Relaxed structures: I41/amd ScPO4(100) on R-3m NaHoS2(0001)

2 cells of ScPO4(100) on 6 of NaHoS2(0001), with [010] along [1-100]; the film is strained by +3.8% and +1.8% in the plane and −1.1% along its normal. The learned potential PET-MAD placed the film on the substrate, for up to three pairs of terminations. DFT then relaxed up to 6 Å on each side of the interface, with the rest of the substrate held and the rest of the film rigid, and the same atoms of each slab alone.

The interface (18 Ho, 18 Na, 96 O, 24 P, 36 S and 24 Sc atoms), relaxed in r2SCAN+rVV10:
216
Lattice="-5.8987 -3.4056 0 5.8987 -10.2168 0 0 0 53.76" pbc="T T F"
Na 1.938 -10.233 7.319
Na -0.028 -6.828 7.319
Na -1.995 -3.422 7.319
S 0.005 -11.347 8.733
S 1.955 -7.953 8.676
S -1.961 -7.942 8.733
S -3.928 -4.536 8.733
S -0.011 -4.547 8.676
S -1.977 -1.142 8.676
Ho 3.949 -9.074 10.201
Ho 1.983 -5.668 10.201
Ho 0.017 -2.263 10.201
Ho -0.022 -9.094 10.26
Ho -1.988 -5.688 10.26
Ho -3.954 -2.283 10.26
S 1.986 -10.204 11.75
S 0.019 -6.798 11.75
S -1.947 -3.392 11.75
S 3.911 -6.823 11.753
S 1.945 -3.417 11.753
S -0.021 -0.011 11.753
Na 0 -11.352 13.531
Na -1.966 -7.946 13.531
Na 1.966 -7.946 13.531
Na -3.932 -4.541 13.531
Na 0 -4.541 13.531
Na -1.966 -1.135 13.531
S 0 -9.082 15.3
S 3.933 -9.082 15.3
S -1.966 -5.676 15.3
S 1.966 -5.676 15.3
S -3.932 -2.27 15.3
S 0 -2.27 15.3
Ho 1.966 -10.217 16.806
Ho 0 -6.811 16.806
Ho 3.932 -6.811 16.806
Ho -1.966 -3.406 16.806
Ho 1.966 -3.406 16.806
Ho 0 0 16.806
S 0 -11.352 18.312
S -1.966 -7.946 18.312
S 1.966 -7.946 18.312
S -3.932 -4.541 18.312
S 0 -4.541 18.312
S -1.966 -1.135 18.312
Na 0 -9.082 20.081
Na 3.932 -9.082 20.081
Na -1.966 -5.676 20.081
Na 1.966 -5.676 20.081
Na -3.932 -2.27 20.081
Na 0 -2.27 20.081
S -0.001 -13.597 21.843
S -1.964 -3.399 21.837
S -1.954 -10.201 21.883
S 1.933 -10.21 21.872
S -3.916 -6.815 21.853
S -0.024 -6.837 21.886
Ho 3.945 -11.324 23.326
Ho -3.96 -4.545 23.325
Ho 0.021 -4.532 23.336
Ho -0.029 -11.349 23.409
Ho -1.99 -7.967 23.42
Ho 1.98 -7.936 23.389
S 3.93 -9.075 24.84
S 1.954 -5.679 24.826
S -2.002 -5.629 24.823
S -3.928 -2.296 24.801
S 0.005 -2.255 24.903
S 0.016 -9.089 25.036
Na -1.992 -3.367 26.157
Na 2.136 -10.368 26.315
Na -0.096 -6.667 26.304
O 0.912 -11.707 27.889
O 4.117 -10.597 27.892
O -2.007 -6.651 27.919
O 1.166 -5.513 27.923
O 2.102 -9.348 28.92
O -0.861 -4.241 28.93
O -2.932 -2.769 28.867
P 1.438 -12.666 28.951
P 3.634 -9.651 28.983
O -2.065 -9.035 29.018
O 4.177 -8.196 28.994
O 0.012 -7.868 28.978
P -1.519 -7.581 29.017
P 0.667 -4.551 28.991
O -5.013 -3.906 28.96
O 1.226 -3.099 28.985
Sc -0.028 -10.197 29.071
Sc 2.131 -7.022 29.104
Sc -2.968 -5.123 29.098
Sc -0.801 -1.883 29.075
O 1.002 -11.851 30.229
O 4.093 -10.48 30.241
O -1.992 -6.742 30.263
O 1.128 -5.367 30.258
O -0.279 -9.706 31.113
O 2.393 -7.525 31.114
O -3.235 -4.583 31.108
O -0.551 -2.411 31.108
Sc 0.699 -11.389 32.282
Sc 4.369 -10.941 32.293
O 2.342 -9.839 32.293
P -0.792 -8.823 32.287
O -2.317 -8.584 32.287
O 4.431 -8.642 32.287
P 2.907 -8.403 32.29
O -0.229 -7.386 32.292
Sc -2.257 -6.28 32.302
Sc 1.415 -5.831 32.295
O -0.613 -4.726 32.295
P -3.741 -3.708 32.288
O -5.266 -3.468 32.287
O 1.48 -3.531 32.291
P -0.044 -3.291 32.286
O -3.173 -2.275 32.297
O -0.303 -9.689 33.467
O 2.416 -7.53 33.466
O -3.253 -4.581 33.467
O -0.533 -2.422 33.466
O 0.94 -11.789 34.362
O 4.12 -10.541 34.362
O -2.01 -6.68 34.362
O 1.171 -5.433 34.362
P 1.429 -12.668 35.536
Sc -0.05 -10.105 35.538
P 3.63 -9.662 35.537
O 2.108 -9.418 35.537
O -2.09 -8.994 35.537
O 4.2 -8.229 35.537
O 0.002 -7.802 35.537
P -1.52 -7.56 35.536
Sc 2.157 -7.122 35.537
Sc -2.999 -4.997 35.538
P 0.681 -4.554 35.537
O -0.841 -4.31 35.537
O -5.039 -3.886 35.537
O 1.251 -3.12 35.537
O -2.948 -2.694 35.537
Sc -0.793 -2.014 35.537
O 0.941 -11.787 36.71
O 4.121 -10.541 36.711
O -2.008 -6.679 36.71
O 1.171 -5.432 36.711
O -0.304 -9.69 37.607
O 2.414 -7.532 37.606
O -3.253 -4.582 37.607
O -0.535 -2.423 37.606
Sc 0.682 -11.379 38.781
Sc 4.374 -10.957 38.782
O 2.334 -9.846 38.782
P -0.794 -8.811 38.781
O 4.426 -8.654 38.781
O -2.316 -8.567 38.781
P 2.904 -8.412 38.781
O -0.224 -7.377 38.782
Sc -2.267 -6.271 38.781
Sc 1.425 -5.848 38.782
O -0.615 -4.737 38.782
P -3.743 -3.702 38.781
O -5.265 -3.459 38.781
O 1.476 -3.545 38.781
P -0.046 -3.303 38.781
O -3.173 -2.269 38.782
O -0.303 -9.689 39.956
O 2.416 -7.53 39.955
O -3.253 -4.581 39.956
O -0.533 -2.422 39.955
O 0.94 -11.789 40.851
O 4.12 -10.541 40.851
O -2.01 -6.68 40.851
O 1.171 -5.433 40.851
P 1.428 -12.659 42.028
Sc -0.06 -10.081 42.035
P 3.63 -9.673 42.028
O 2.107 -9.433 42.028
O -2.086 -8.985 42.025
O 4.193 -8.237 42.025
O 0.002 -7.79 42.029
P -1.521 -7.55 42.028
Sc 2.176 -7.141 42.034
Sc -3.009 -4.972 42.035
P 0.681 -4.564 42.028
O -0.842 -4.324 42.028
O -5.035 -3.877 42.025
O 1.244 -3.129 42.025
O -2.948 -2.682 42.029
Sc -0.773 -2.033 42.034
O 0.92 -11.777 43.202
O 4.139 -10.553 43.203
O -2.03 -6.668 43.202
O 1.19 -5.445 43.203
O -0.329 -9.624 44.082
O 2.438 -7.602 44.083
O -3.278 -4.516 44.082
O -0.511 -2.493 44.083
Sc 0.625 -11.273 45.208
Sc -2.324 -6.165 45.208
Sc 1.488 -5.958 45.206
Sc -1.462 -0.85 45.206
O 2.387 -9.89 45.371
P -0.801 -8.808 45.356
O 4.442 -8.702 45.373
O -2.335 -8.523 45.369
P 2.908 -8.42 45.358
O -0.279 -7.338 45.371
O -0.563 -4.781 45.371
P -3.75 -3.7 45.356
O 1.493 -3.594 45.373
O -5.284 -3.415 45.369
P -0.041 -3.311 45.358
O -3.229 -2.229 45.371
O -0.263 -9.74 46.429
O 2.369 -7.486 46.429
O -3.212 -4.632 46.429
O -0.581 -2.378 46.429

The strained slab of I41/amd ScPO4(100) alone (96 O, 24 P and 24 Sc atoms), relaxed in r2SCAN+rVV10:
144
Lattice="-5.8987 -3.4056 0 5.8987 -10.2168 0 0 0 32" pbc="T T F"
O 0.89 -11.738 6.729
O 4.157 -10.584 6.729
O -2.059 -6.63 6.729
O 1.208 -5.476 6.729
P 1.429 -12.668 7.806
P 3.62 -9.654 7.806
O 2.086 -9.371 7.791
O -2.044 -9.029 7.793
O 4.143 -8.185 7.792
O 0.012 -7.843 7.791
P -1.521 -7.56 7.806
P 0.67 -4.546 7.806
O -0.863 -4.263 7.792
O -4.993 -3.92 7.793
O 1.193 -3.077 7.792
O -2.937 -2.735 7.791
Sc 0.006 -10.204 7.942
Sc 2.093 -7.01 7.942
Sc -2.944 -5.096 7.942
Sc -0.856 -1.901 7.942
O 0.959 -11.852 9.077
O 4.089 -10.47 9.077
O -1.99 -6.744 9.077
O 1.139 -5.362 9.077
O -0.288 -9.699 9.956
O 2.388 -7.513 9.956
O -3.237 -4.591 9.956
O -0.562 -2.405 9.956
Sc 0.69 -11.388 11.13
Sc 4.36 -10.932 11.13
O 2.334 -9.832 11.132
P -0.798 -8.816 11.129
O -2.323 -8.575 11.127
O 4.423 -8.636 11.127
P 2.898 -8.396 11.129
O -0.234 -7.379 11.131
Sc -2.259 -6.28 11.13
Sc 1.411 -5.823 11.13
O -0.616 -4.724 11.131
P -3.747 -3.707 11.129
O -5.272 -3.467 11.127
O 1.474 -3.528 11.127
P -0.051 -3.288 11.129
O -3.183 -2.271 11.131
O -0.309 -9.685 12.308
O 2.41 -7.526 12.307
O -3.258 -4.576 12.308
O -0.539 -2.417 12.307
O 0.934 -11.784 13.203
O 4.114 -10.537 13.203
O -2.016 -6.676 13.203
O 1.165 -5.428 13.203
P 1.423 -12.664 14.377
Sc -0.056 -10.101 14.379
P 3.625 -9.658 14.378
O 2.103 -9.414 14.378
O -2.096 -8.989 14.378
O 4.194 -8.224 14.378
O -0.004 -7.798 14.378
P -1.526 -7.556 14.377
Sc 2.151 -7.117 14.377
Sc -3.005 -4.992 14.379
P 0.675 -4.549 14.378
O -0.847 -4.305 14.378
O -5.045 -3.881 14.378
O 1.245 -3.115 14.378
O -2.954 -2.689 14.378
Sc -0.799 -2.009 14.377
O 0.935 -11.783 15.551
O 4.115 -10.536 15.552
O -2.014 -6.674 15.551
O 1.166 -5.428 15.552
O -0.31 -9.685 16.448
O 2.408 -7.527 16.448
O -3.259 -4.577 16.448
O -0.541 -2.419 16.448
Sc 0.676 -11.374 17.622
Sc 4.368 -10.952 17.623
O 2.328 -9.841 17.623
P -0.8 -8.806 17.622
O -2.321 -8.562 17.622
O 4.42 -8.649 17.622
P 2.898 -8.407 17.622
O -0.23 -7.373 17.623
Sc -2.273 -6.266 17.622
Sc 1.419 -5.844 17.623
O -0.621 -4.732 17.623
P -3.749 -3.698 17.622
O -5.271 -3.454 17.622
O 1.47 -3.541 17.622
P -0.051 -3.299 17.622
O -3.179 -2.264 17.623
O -0.309 -9.685 18.797
O 2.41 -7.526 18.796
O -3.258 -4.576 18.797
O -0.539 -2.417 18.796
O 0.934 -11.784 19.692
O 4.114 -10.537 19.692
O -2.016 -6.676 19.692
O 1.165 -5.428 19.692
P 1.422 -12.654 20.869
Sc -0.066 -10.076 20.876
P 3.624 -9.668 20.869
O 2.101 -9.428 20.869
O -2.092 -8.98 20.866
O 4.187 -8.233 20.866
O -0.004 -7.786 20.87
P -1.527 -7.546 20.869
Sc 2.171 -7.137 20.875
Sc -3.015 -4.968 20.876
P 0.675 -4.56 20.869
O -0.848 -4.32 20.869
O -5.041 -3.872 20.866
O 1.238 -3.124 20.866
O -2.954 -2.677 20.87
Sc -0.779 -2.028 20.875
O 0.914 -11.772 22.043
O 4.133 -10.548 22.044
O -2.035 -6.664 22.043
O 1.184 -5.44 22.044
O -0.335 -9.619 22.923
O 2.433 -7.597 22.924
O -3.284 -4.511 22.923
O -0.517 -2.489 22.924
Sc 0.619 -11.268 24.049
Sc 4.431 -11.062 24.047
Sc -2.33 -6.16 24.049
Sc 1.482 -5.953 24.047
O 2.381 -9.885 24.212
P -0.807 -8.803 24.197
O 4.436 -8.697 24.214
O -2.341 -8.519 24.21
P 2.902 -8.415 24.199
O -0.285 -7.333 24.212
O -0.569 -4.777 24.212
P -3.756 -3.695 24.197
O 1.487 -3.589 24.214
O -5.29 -3.41 24.21
P -0.047 -3.307 24.199
O -3.235 -2.225 24.212
O -0.269 -9.736 25.27
O 2.363 -7.481 25.27
O -3.218 -4.627 25.27
O -0.587 -2.373 25.27
